Relaxed structures from a DFT study of Cu on Ga's site in GaAs (F-43m)

They can include metastable forms and reference structures, such as a clean host or a free molecule. Learned potentials proposed many of the starting structures, and made any amorphous part.

A periodic cell (As128CuGa127, charge -1, net moment 1 μB), relaxed in r2SCAN:
256
Lattice="-11.3357 11.3357 11.3357 11.3357 -11.3357 11.3357 11.3357 11.3357 -11.3357" pbc="T T T"
As 9.948 12.662 -9.944
Ga 11.368 8.56 -8.531
Ga 8.497 11.374 -8.498
As 7.086 7.093 -7.087
As 12.749 7.102 -7.091
As 9.912 9.927 -7.091
As 7.064 12.755 -7.064
Ga 5.671 5.673 -5.672
Ga 11.339 5.68 -5.674
Ga 8.506 8.512 -5.673
Ga 5.655 11.339 -5.655
Ga 8.494 14.172 -5.665
As 7.089 4.254 -4.255
As 12.751 4.255 -4.253
As 9.918 7.089 -4.252
As 9.916 12.752 -4.251
As 4.249 7.08 -4.249
As 7.08 9.918 -4.248
As 4.239 12.756 -4.239
Ga 11.335 2.835 -2.836
Ga 2.833 5.653 -2.834
Ga 8.503 5.67 -2.836
Ga 14.171 5.665 -2.831
Ga 5.665 8.5 -2.833
Ga 11.337 8.504 -2.835
Ga 2.826 11.336 -2.826
Ga 8.498 11.338 -2.834
Ga 5.659 14.178 -2.828
Ga 2.819 17.031 -2.82
As 12.752 1.416 -1.418
As 4.245 4.235 -1.415
As 15.587 4.246 -1.416
As 9.918 4.251 -1.417
As 1.413 7.069 -1.414
As 7.081 7.081 -1.416
As 12.752 7.084 -1.416
As 4.245 9.915 -1.415
As 9.916 9.919 -1.417
As 1.412 12.758 -1.413
As 7.079 12.755 -1.415
As 4.242 15.6 -1.414
As 1.408 18.462 -1.41
Ga 5.658 0 0.001
Ga 11.335 0 0.001
Ga 17.011 0 0.001
Cu 22.668 0 0.001
Ga 2.806 2.777 -0.034
Ga 8.499 2.831 -0.002
Ga 14.17 2.831 0.003
Ga 19.864 2.776 0.036
Ga -0.001 5.635 0.001
Ga 5.661 5.656 -0.004
Ga 11.335 5.668 0.001
Ga 17.008 5.656 0.005
Ga 2.828 8.491 -0.002
Ga 8.498 8.5 0
Ga -0.001 11.335 0
Ga 5.662 11.335 0.001
Ga 2.828 14.18 0.003
Ga 8.498 14.171 0.001
Ga -0.001 17.036 0
As 7.083 -1.416 1.419
As 12.752 -1.417 1.419
As 18.426 -1.409 1.422
As 1.389 -1.324 1.388
As 4.245 1.409 1.423
As 9.917 1.416 1.419
As 15.586 1.416 1.419
As 1.409 4.209 1.411
As 7.083 4.246 1.417
As 18.425 4.235 1.416
As 12.751 4.251 1.418
As -1.416 7.068 1.415
As 4.242 7.071 1.415
As 9.917 7.085 1.417
As 15.588 7.081 1.417
As 1.412 9.913 1.414
As 7.079 9.916 1.416
As -1.414 12.758 1.414
As 4.245 12.756 1.416
As 9.916 12.752 1.418
As 1.413 15.602 1.415
As -1.412 18.462 1.409
Ga 5.668 -2.836 2.84
Ga 11.335 -2.836 2.837
Ga 17.008 -2.823 2.828
Ga 2.836 -0.036 2.838
Ga 8.5 -0.003 2.838
Ga 14.169 0.003 2.838
Ga -0.037 2.779 2.809
Ga 5.662 2.824 2.829
Ga 11.334 2.835 2.837
Ga 17 2.836 2.841
Ga 2.819 5.639 2.821
Ga -2.836 5.653 2.835
Ga 8.498 5.665 2.832
Ga 14.166 5.67 2.837
Ga -0.004 8.491 2.83
Ga 5.658 8.493 2.829
Ga 11.332 8.504 2.836
Ga -2.828 11.336 2.827
Ga 2.826 11.334 2.827
Ga 8.498 11.333 2.835
Ga 0.002 14.18 2.83
Ga 5.665 14.171 2.834
Ga -2.821 17.032 2.82
Ga 2.833 17.018 2.835
As 1.421 1.41 4.246
As -1.417 4.236 4.248
As 4.247 4.243 4.249
As 1.413 7.071 4.244
As 7.079 7.08 4.246
As -1.416 9.915 4.247
As 4.239 9.914 4.24
As -4.241 12.756 4.241
As 1.414 12.756 4.247
As 7.08 12.752 4.25
As -1.416 15.6 4.244
As 7.088 -4.255 4.255
As 12.751 -4.255 4.254
As 4.269 -1.419 4.271
As 9.919 -1.42 4.257
As 15.583 -1.417 4.255
As 7.086 1.417 4.255
As 12.75 1.419 4.256
As 9.918 4.254 4.253
As 15.58 4.255 4.256
As -4.251 7.081 4.25
As 12.751 7.089 4.252
As 9.916 9.919 4.252
As 4.249 15.591 4.25
Ga 5.671 -5.673 5.673
Ga 2.839 -2.836 5.67
Ga 8.506 -2.843 5.677
Ga 14.168 -2.836 5.67
Ga -0.001 0 5.66
Ga 5.678 -0.004 5.68
Ga 11.335 0 5.673
Ga 2.827 2.823 5.664
Ga 8.501 2.835 5.67
Ga 14.163 2.842 5.677
Ga -5.674 5.673 5.673
Ga -0.006 5.657 5.663
Ga 5.662 5.663 5.664
Ga 11.33 5.678 5.673
Ga -2.835 8.5 5.667
Ga 2.827 8.493 5.66
Ga 8.494 8.499 5.666
Ga -5.657 11.339 5.657
Ga -0.001 11.335 5.663
Ga 5.655 11.331 5.657
Ga -2.83 14.178 5.66
Ga 2.833 14.171 5.667
Ga 8.507 14.158 5.674
As 4.254 -4.255 7.09
As 9.92 -4.265 7.093
As 1.417 -1.416 7.085
As 7.094 -1.421 7.096
As 12.75 -1.421 7.09
As 4.253 1.417 7.088
As 9.919 1.42 7.09
As 1.415 4.246 7.084
As -4.256 4.255 7.091
As 7.085 4.254 7.086
As 12.749 4.264 7.093
As -7.089 7.093 7.088
As -1.418 7.081 7.083
As 4.244 7.081 7.081
As 9.919 7.099 7.089
As -4.25 9.919 7.082
As 1.415 9.916 7.08
As 7.064 9.915 7.066
As 9.913 12.743 7.092
As -7.067 12.755 7.066
As -1.417 12.755 7.08
As 4.248 12.752 7.082
As 7.086 15.578 7.088
Ga 8.515 -5.697 8.516
Ga 5.675 -2.843 8.508
Ga 11.337 -2.845 8.507
Ga 2.836 -0.003 8.502
Ga 8.508 -0.001 8.509
Ga -0.004 2.831 8.501
Ga 5.668 2.835 8.503
Ga 11.332 2.845 8.507
Ga -2.838 5.67 8.505
Ga 2.83 5.665 8.5
Ga 8.5 5.682 8.501
Ga -5.674 8.512 8.508
Ga -0.002 8.5 8.5
Ga 5.665 8.499 8.496
Ga 11.298 8.557 8.528
Ga -2.836 11.338 8.499
Ga 2.834 11.333 8.499
Ga 8.497 11.296 8.499
Ga -8.5 11.372 8.499
Ga -5.667 14.172 8.496
Ga 5.672 14.158 8.509
As 9.925 -7.127 9.927
As 7.091 -4.265 9.922
As 4.255 -1.42 9.92
As 9.921 -1.423 9.923
As 1.417 1.416 9.919
As 7.088 1.42 9.921
As -1.419 4.251 9.92
As 4.252 4.254 9.919
As 9.92 4.267 9.921
As -4.253 7.089 9.92
As 1.415 7.085 9.919
As 7.088 7.099 9.921
As -7.091 9.926 9.914
As -1.418 9.919 9.918
As 4.25 9.919 9.917
As 9.947 10.008 9.947
As -9.946 12.659 9.95
As 7.091 12.743 9.915
As -4.252 12.752 9.917
Ga 2.836 -2.836 11.337
Ga 8.505 -2.845 11.339
Ga -0.001 0 11.336
Ga 5.672 0 11.336
Ga 2.835 2.835 11.335
Ga 8.505 2.845 11.334
Ga -5.675 5.679 11.341
Ga -0.001 5.668 11.336
Ga 5.672 5.678 11.331
Ga -2.836 8.504 11.339
Ga 2.834 8.504 11.334
Ga 8.528 8.558 11.299
Ga -8.531 8.558 11.369
As 1.418 -1.417 12.754
As 7.088 -1.421 12.751
As 4.255 1.419 12.752
As -4.255 4.255 12.753
As 1.417 4.251 12.753
As 7.091 4.264 12.751
As -7.091 7.101 12.751
As -1.417 7.084 12.754
As 4.251 7.089 12.752
Ga 5.668 -2.836 14.17
Ga 2.836 0.003 14.171
Ga 0.001 2.831 14.172
Ga 5.675 2.842 14.165
Ga -2.832 5.665 14.173
Ga 2.835 5.67 14.168
As 4.253 -1.417 15.585
As 1.417 1.416 15.588
As -1.417 4.246 15.588
As 4.254 4.254 15.582
Ga 2.827 -2.824 17.009
Ga -0.001 -0.001 17.013
Ga 2.839 2.836 17.003
Ga 0.004 5.655 17.011
As 1.42 -1.41 18.427
As 1.414 4.233 18.427
Ga 0.033 2.775 19.867

A periodic cell (As128CuGa127, charge -2), relaxed in r2SCAN:
256
Lattice="-11.3357 11.3357 11.3357 11.3357 -11.3357 11.3357 11.3357 11.3357 -11.3357" pbc="T T T"
Ga 11.391 8.536 -8.536
Ga 8.535 11.392 -8.536
As 7.091 7.092 -7.092
As 12.752 7.082 -7.081
As 9.923 9.924 -7.111
As 7.081 12.752 -7.081
Ga 5.676 5.676 -5.676
Ga 11.345 5.668 -5.668
Ga 8.518 8.519 -5.688
Ga 5.668 11.346 -5.668
As 7.088 4.255 -4.255
As 4.254 7.089 -4.255
As 9.92 7.089 -4.257
As 7.088 9.921 -4.257
As 12.754 4.246 -4.246
As 4.246 12.755 -4.246
Ga 5.662 2.84 -2.84
Ga 11.337 2.831 -2.831
Ga 17.023 2.817 -2.817
Ga 2.84 5.663 -2.84
Ga 8.506 5.674 -2.84
Ga 14.175 5.662 -2.829
Ga 5.673 8.506 -2.84
Ga 11.339 8.504 -2.841
Ga 2.83 11.338 -2.831
Ga 8.503 11.34 -2.841
Ga 5.662 14.176 -2.829
Ga 2.816 17.024 -2.817
As 1.358 1.359 -1.358
As 7.075 1.417 -1.416
As 12.756 1.415 -1.414
As 18.447 1.412 -1.411
As 15.593 4.247 -1.414
As 4.254 4.254 -1.416
As 9.917 4.251 -1.417
As 1.416 7.075 -1.416
As 7.089 7.09 -1.419
As 12.753 7.085 -1.418
As 4.25 9.918 -1.417
As 9.92 9.921 -1.42
As 1.414 12.756 -1.414
As 7.084 12.753 -1.418
As 4.246 15.594 -1.414
As 1.411 18.447 -1.411
Ga 2.799 2.8 -0.056
Cu -0.001 0 0.001
Ga 5.641 0 0
Ga 11.335 0 0
Ga 17.029 0 0
Ga 8.494 2.832 -0.004
Ga 14.176 2.832 0.005
Ga -0.001 5.642 0
Ga 5.667 5.667 -0.01
Ga 11.335 5.668 0
Ga 2.831 8.494 -0.004
Ga 8.504 8.505 -0.002
Ga -0.001 11.336 0
Ga 5.667 11.336 0
Ga 2.831 14.177 0.005
Ga -0.001 17.029 0
As 1.358 -1.359 1.359
As 7.075 -1.417 1.417
As 12.756 -1.415 1.415
As 18.447 -1.412 1.412
As -1.36 1.359 1.359
As 4.223 1.412 1.412
As 9.914 1.415 1.415
As 15.595 1.417 1.417
As 1.411 4.224 1.412
As 7.077 4.247 1.415
As 12.753 4.251 1.418
As -1.417 7.075 1.417
As 4.246 7.078 1.415
As 9.917 7.085 1.418
As 1.414 9.915 1.415
As 7.084 9.918 1.418
As -1.415 12.756 1.415
As 4.25 12.754 1.418
As 1.416 15.596 1.417
As -1.413 18.448 1.412
Ga 5.662 -2.84 2.841
Ga 11.337 -2.831 2.832
Ga 17.023 -2.817 2.818
Ga 2.799 -0.056 2.8
Ga 8.494 -0.004 2.833
Ga 14.176 0.004 2.833
Ga -0.057 2.8 2.8
Ga 5.647 2.817 2.818
Ga 11.333 2.831 2.831
Ga 17.008 2.84 2.841
Ga 2.816 5.647 2.818
Ga -2.841 5.663 2.841
Ga 8.495 5.662 2.83
Ga 14.165 5.674 2.841
Ga -0.005 8.494 2.833
Ga 5.661 8.495 2.83
Ga 11.331 8.504 2.842
Ga -2.832 11.338 2.832
Ga 2.83 11.333 2.832
Ga 8.503 11.331 2.842
Ga 0.004 14.177 2.833
Ga 5.673 14.165 2.841
Ga -2.818 17.024 2.818
Ga 2.84 17.008 2.841
As 12.754 -4.246 4.247
As 15.593 -1.415 4.247
As 1.411 1.412 4.224
As 7.077 1.415 4.247
As 4.243 4.244 4.244
As 9.916 4.246 4.247
As 1.414 7.078 4.247
As 7.08 7.081 4.247
As 4.246 9.917 4.247
As -4.247 12.755 4.247
As -1.415 15.594 4.247
As 7.088 -4.255 4.256
As 4.254 -1.417 4.255
As 9.917 -1.418 4.251
As 12.753 1.418 4.251
As -1.417 4.254 4.255
As 15.582 4.255 4.256
As -4.256 7.089 4.256
As 12.75 7.089 4.258
As -1.418 9.918 4.251
As 9.918 9.919 4.261
As 1.417 12.754 4.251
As 7.088 12.75 4.258
As 4.254 15.583 4.256
Ga -0.001 0 5.642
Ga 2.816 2.817 5.648
Ga 5.676 -5.676 5.677
Ga 11.345 -5.668 5.669
Ga 2.84 -2.84 5.663
Ga 8.506 -2.84 5.674
Ga 14.175 -2.83 5.663
Ga 5.667 -0.01 5.668
Ga 11.335 0 5.668
Ga -2.841 2.84 5.663
Ga 8.495 2.83 5.663
Ga 14.165 2.84 5.674
Ga -5.677 5.676 5.677
Ga -0.011 5.667 5.668
Ga 5.659 5.659 5.66
Ga 11.325 5.668 5.669
Ga -2.841 8.506 5.674
Ga 2.829 8.495 5.663
Ga 8.495 8.495 5.673
Ga -5.669 11.346 5.669
Ga -0.001 11.336 5.668
Ga 5.668 11.326 5.669
Ga -2.83 14.176 5.663
Ga 2.84 14.165 5.674
As 7.091 -7.092 7.093
As 12.752 -7.081 7.082
As 4.254 -4.255 7.089
As 9.92 -4.258 7.089
As 1.416 -1.417 7.076
As 7.089 -1.419 7.09
As 12.753 -1.418 7.085
As -1.417 1.417 7.076
As 4.246 1.415 7.078
As 9.917 1.418 7.085
As 1.414 4.247 7.078
As 7.08 4.247 7.081
As -4.256 4.255 7.089
As 12.75 4.258 7.089
As -7.093 7.092 7.093
As -1.42 7.09 7.09
As 4.246 7.081 7.081
As 9.918 7.081 7.082
As -4.258 9.921 7.089
As 1.417 9.918 7.085
As 7.081 9.919 7.082
As -7.082 12.752 7.082
As -1.419 12.753 7.085
As 4.257 12.75 7.089
Ga 11.391 -8.536 8.537
Ga 8.518 -5.688 8.519
Ga 5.673 -2.84 8.507
Ga 11.339 -2.841 8.504
Ga 2.831 -0.004 8.495
Ga 8.504 -0.002 8.505
Ga -0.005 2.832 8.495
Ga 5.661 2.83 8.496
Ga 11.331 2.841 8.504
Ga -2.841 5.674 8.507
Ga 2.829 5.662 8.496
Ga 8.495 5.673 8.496
Ga -5.689 8.519 8.519
Ga -0.003 8.505 8.505
Ga 5.672 8.495 8.496
Ga 11.279 8.536 8.536
Ga -2.842 11.34 8.504
Ga 2.841 11.331 8.504
Ga 8.535 11.28 8.536
Ga -8.537 11.392 8.536
As 9.923 -7.112 9.924
As 7.088 -4.258 9.921
As 4.25 -1.418 9.918
As 9.92 -1.421 9.921
As 1.414 1.415 9.915
As 7.084 1.418 9.918
As 4.246 4.246 9.917
As -1.418 4.251 9.918
As 9.918 4.26 9.919
As -4.258 7.089 9.921
As 1.417 7.085 9.918
As 7.081 7.082 9.919
As -7.112 9.924 9.924
As -1.421 9.921 9.921
As 4.26 9.919 9.919
As 9.976 9.977 9.977
Ga 5.668 -5.668 11.346
Ga 2.83 -2.831 11.338
Ga 8.503 -2.841 11.34
Ga -0.001 0 11.336
Ga 5.667 0 11.336
Ga -2.832 2.831 11.338
Ga 2.83 2.831 11.334
Ga 8.503 2.841 11.332
Ga -5.669 5.668 11.346
Ga -0.001 5.668 11.336
Ga 5.668 5.668 11.326
Ga -2.842 8.504 11.34
Ga 2.841 8.504 11.332
Ga 8.535 8.536 11.28
Ga 8.535 -8.536 11.392
Ga -8.537 8.536 11.392
As 7.081 -7.081 12.753
As 4.246 -4.246 12.755
As 1.414 -1.415 12.757
As 7.084 -1.418 12.754
As -1.415 1.415 12.757
As 4.25 1.418 12.754
As -4.247 4.246 12.755
As 1.417 4.251 12.754
As 7.088 4.258 12.751
As -7.082 7.081 12.753
As -1.419 7.085 12.754
As 4.257 7.089 12.751
Ga 5.661 -2.83 14.177
Ga 2.831 0.004 14.178
Ga 0.004 2.832 14.178
Ga 5.673 2.84 14.166
Ga -2.83 5.662 14.177
Ga 2.84 5.674 14.166
As 4.246 -1.415 15.594
As 1.416 1.417 15.596
As -1.415 4.247 15.594
As 4.254 4.255 15.583
Ga 2.816 -2.817 17.025
Ga -0.001 0 17.03
Ga -2.818 2.817 17.025
Ga 2.84 2.84 17.009
As 1.411 -1.412 18.448
As -1.413 1.412 18.448
